Relaxed structures: FrAu3Se2

In FrAu3Se2, a fraction x of the Fr atoms was replaced by Cs. Every composition used one cell of 12 atoms with 2 of these sites, and the atoms and the lattice relaxed.

FrAu3Se2 (C2/m), relaxed in r2SCAN (VASP):
{"group": "C2/m", "cell": {"a": 11.234, "b": 6.489, "c": 5.311, "beta": 90.01}, "sites": [["Au", "2d", 0, 0.5, 0.5], ["Au", "4f", 0.25, 0.25, 0.5], ["Fr", "2a", 0, 0, 0], ["Se", "4i", 0.1666, 0.5, 0.2039]]}

FrAu3Se2 (C2/m), relaxed in GAM (VASP):
{"group": "C2/m", "cell": {"a": 11.795, "b": 6.821, "c": 5.625, "beta": 90.01}, "sites": [["Au", "2d", 0, 0.5, 0.5], ["Au", "4f", 0.25, 0.25, 0.5], ["Fr", "2a", 0, 0, 0], ["Se", "4i", 0.1668, 0.5, 0.2343]]}

FrCsAu6Se4 (C2/m), relaxed in PBEsol (VASP):
{"group": "C2/m", "cell": {"a": 15.22, "b": 6.211, "c": 10.745, "beta": 134.88}, "sites": [["Au", "4e", 0.25, 0.25, 0], ["Au", "4f", 0.25, 0.25, 0.5], ["Au", "4i", 0.2492, 0, 0.7467], ["Cs", "2a", 0, 0, 0], ["Fr", "2d", 0, 0.5, 0.5], ["Se", "4i", 0.0945, 0, 0.4253], ["Se", "4i", 0.0971, 0.5, 0.9328]]}

FrCsAu6Se4 (C2/m), relaxed in GAM (VASP):
{"group": "C2/m", "cell": {"a": 16.26, "b": 6.764, "c": 11.272, "beta": 133.87}, "sites": [["Au", "4e", 0.25, 0.25, 0], ["Au", "4f", 0.25, 0.25, 0.5], ["Au", "4i", 0.0044, 0.5, 0.7522], ["Cs", "2a", 0, 0, 0], ["Fr", "2c", 0, 0, 0.5], ["Se", "4i", 0.1624, 0.5, 0.2809], ["Se", "4i", 0.171, 0.5, 0.7837]]}

CsAu3Se2 (C2/m), relaxed in r2SCAN (VASP):
{"group": "C2/m", "cell": {"a": 11.066, "b": 6.384, "c": 5.351, "beta": 90.06}, "sites": [["Au", "2d", 0, 0.5, 0.5], ["Au", "4f", 0.25, 0.25, 0.5], ["Cs", "2a", 0, 0, 0], ["Se", "4i", 0.1667, 0.5, 0.8013]]}

CsAu3Se2 (C2/m), relaxed in PBEsol (VASP):
{"group": "C2/m", "cell": {"a": 10.651, "b": 6.158, "c": 5.424, "beta": 90.05}, "sites": [["Au", "2d", 0, 0.5, 0.5], ["Au", "4f", 0.25, 0.25, 0.5], ["Cs", "2a", 0, 0, 0], ["Se", "4i", 0.1667, 0.5, 0.1896]]}
